Relaxed point defects in Ta4P (I422)

Each is one defect in a periodic cell, named by the atoms that it adds and removes. Nearby atoms may have rearranged, and its site needn't be the most stable one. Unless it was free, the lattice is the bulk crystal's, which may come from another functional.

One interstitial He atom (HeP3Ta12), relaxed in r2SCAN with the lattice free:
16
Lattice="0.0041 5.0497 0.0174 5.9423 -5.046 -0.031 -14.836 12.5924 -8.8002" pbc="T T T"
Ta -10.912 11.361 -7.941
Ta -12.819 13.795 -7.853
Ta -9.719 8.962 -7.051
Ta -7.958 11.322 -6.872
P -5.935 10.042 -5.898
He -5.405 7.486 -5.365
Ta -3.893 6.316 -4.936
Ta -8.036 8.797 -4.928
Ta -1.185 1.125 -3.822
Ta -4.826 9.01 -3.737
P -3.022 7.548 -2.907
Ta 0.982 1.191 -2.097
Ta -1.083 3.813 -2.123
Ta 3.944 1.279 -0.956
Ta 1.887 -1.381 -0.923
P -0.01 5.02 -0.071
